Relaxed structures from a DFT study of Bi on N's site at the I2 stacking fault on (0001) in InN (P63mc)

They can include metastable forms and reference structures, such as a clean host or a free molecule. Learned potentials proposed many of the starting structures, and made any amorphous part.

A guest at one site (BiIn96N95), relaxed in r2SCAN:
192
Lattice="10.6427 -6.1446 0 0 12.2892 0 -1.7738 -1.0241 22.9259" pbc="T T T"
In 3.914 -0.209 0.16
In 1.774 3.496 0.16
In 10.275 5.934 0.159
N 5.333 -3.081 2.167
N 8.874 -3.075 2.165
N 7.11 -0.005 2.168
N 5.316 3.07 2.165
N 8.857 3.064 2.167
N 7.081 6.139 2.167
N -0.002 6.16 2.167
N 3.55 6.161 2.168
N 1.774 9.224 2.165
N -0.068 -0.038 2.284
N 3.615 -0.038 2.284
N 1.774 3.151 2.284
In 1.773 1.025 2.777
In 8.825 -5.102 2.912
In 3.554 -2.094 2.912
In 7.098 -2.05 2.863
In 5.365 1.043 2.912
In 8.87 1.025 2.88
In -0.038 4.126 2.912
In 3.585 4.126 2.912
In 7.093 4.096 2.863
In 1.773 7.173 2.863
In 5.322 7.17 2.88
In -0.007 10.195 2.912
N 7.095 -2.048 5.03
N 1.773 1.024 4.971
N 8.87 1.026 5.042
N 7.097 4.098 5.029
N 1.773 7.169 5.03
N 5.323 7.17 5.042
N 8.854 -5.112 5.066
N 3.548 -2.065 5.065
N 5.336 1.033 5.066
N -0.015 4.106 5.065
N 3.562 4.105 5.066
N -0.001 10.225 5.066
In 5.33 -3.074 5.738
In 8.86 -3.067 5.748
In 0.008 0.005 5.695
In 3.539 0.005 5.694
In 7.103 -0.006 5.734
In 1.773 3.063 5.694
In 5.332 3.079 5.747
In 8.86 3.071 5.739
In 7.09 6.138 5.739
In 0.003 6.154 5.738
In 3.545 6.155 5.734
In 1.774 9.208 5.748
N 5.324 -3.071 7.898
N 8.869 -3.073 7.904
N 0.003 0.002 7.867
N 3.543 0.002 7.865
N 7.099 -0.003 7.892
N 1.773 3.068 7.866
N 5.326 3.075 7.903
N 8.866 3.074 7.899
N 0.002 6.147 7.898
N 3.546 6.15 7.892
N 7.095 6.141 7.899
N 1.773 9.217 7.904
In 8.875 -5.125 8.576
In 3.548 -2.04 8.575
In 7.097 -2.047 8.587
In 1.773 1.024 8.568
In 5.318 1.019 8.565
In 8.868 1.025 8.581
In 0.007 4.093 8.575
In 3.541 4.096 8.565
In 7.096 4.097 8.597
In 1.775 7.171 8.587
In 5.321 7.168 8.581
In -0.002 10.25 8.576
N 8.873 -5.124 10.748
N 3.547 -2.044 10.747
N 7.1 -2.046 10.749
N 1.772 1.023 10.74
N 5.32 1.018 10.733
N 8.865 1.027 10.745
N 0.003 4.094 10.747
N 3.541 4.099 10.733
N 1.778 7.173 10.749
N 5.321 7.165 10.745
N -0.001 10.247 10.748
N 7.096 4.097 10.763
In 7.094 -4.096 11.429
In 1.773 -1.021 11.447
In 5.326 -1.026 11.44
In 8.873 -1.019 11.44
In 0.001 2.047 11.447
In 7.087 2.043 11.44
In 3.55 2.05 11.421
In 1.774 5.126 11.44
In 5.312 5.117 11.44
In -0.001 8.193 11.429
In 3.554 8.195 11.44
In 8.87 5.122 11.456
N 7.085 -4.091 13.592
N 1.776 -1.024 13.626
N 5.333 -1.03 13.605
N 8.87 -1.011 13.605
N 7.082 2.04 13.605
N 0.001 2.05 13.626
N 3.558 2.055 13.585
N 1.774 5.134 13.605
N 5.307 5.114 13.605
N 8.866 5.12 13.633
N -0.001 8.182 13.592
N 3.559 8.188 13.605
In 5.32 -3.071 14.317
In 8.849 -3.06 14.277
In 0 0.001 14.322
In 3.569 0.013 14.276
In 7.096 -0.001 14.318
In 8.866 3.047 14.278
In 1.795 3.085 14.276
In 5.321 3.073 14.316
In 0 6.144 14.317
In 3.546 6.146 14.318
In 7.071 6.155 14.278
In 1.774 9.194 14.277
N 8.828 -3.044 16.431
N 3.592 0.022 16.43
N 8.864 3.023 16.432
N 1.814 3.1 16.43
N 7.049 6.166 16.432
N 1.777 9.169 16.431
N 5.322 -3.072 16.481
N 0 0.001 16.524
N 7.095 0 16.481
N 5.319 3.072 16.48
N 0 6.146 16.481
N 3.547 6.145 16.481
In 1.851 -1.068 17.033
In 0 2.138 17.033
In 8.791 5.076 17.032
In 7.097 -4.097 17.18
In 5.329 -1.027 17.177
In 8.868 -1.014 17.178
In 3.545 2.047 17.18
In 7.086 2.043 17.178
In 1.774 5.13 17.177
In 5.312 5.117 17.178
In -0.001 8.196 17.18
In 3.555 8.188 17.178
N 1.857 -1.071 19.179
N 0 2.146 19.179
N 8.784 5.072 19.178
N 5.325 -1.034 19.341
N 8.875 -1.014 19.342
N 7.083 2.05 19.341
N 1.767 5.13 19.341
N 5.316 5.111 19.341
N 3.558 8.195 19.342
N 7.117 -4.108 19.353
In -0.001 0.001 19.402
N 3.525 2.036 19.353
N 0 8.219 19.353
In 5.338 -3.081 20.043
In 8.891 -3.069 20.041
In 3.538 -0.021 20.041
In 7.095 0 20.022
In 1.75 3.076 20.041
In 5.304 3.063 20.044
In 8.854 3.091 20.041
In 3.547 6.145 20.022
In 7.103 6.124 20.04
In 0 6.165 20.043
In 1.787 9.236 20.041
Bi -0.001 0 22.085
N 5.363 -3.095 22.217
N 8.818 -2.946 22.213
N 3.683 -0.018 22.214
N 7.095 0 22.181
N 5.279 3.049 22.217
N 8.784 2.965 22.213
N 1.825 3.2 22.214
N 3.547 6.146 22.181
N 6.959 6.127 22.213
N 0 6.194 22.217
N 1.856 9.111 22.213
In 7.139 -4.121 22.914
In 5.415 -1.064 22.921
In 8.857 -0.923 22.92
In 3.503 2.024 22.914
In 7.013 1.988 22.92
In 5.227 5.081 22.919
In 1.785 5.223 22.921
In 3.628 8.134 22.92
In -0.001 8.245 22.914
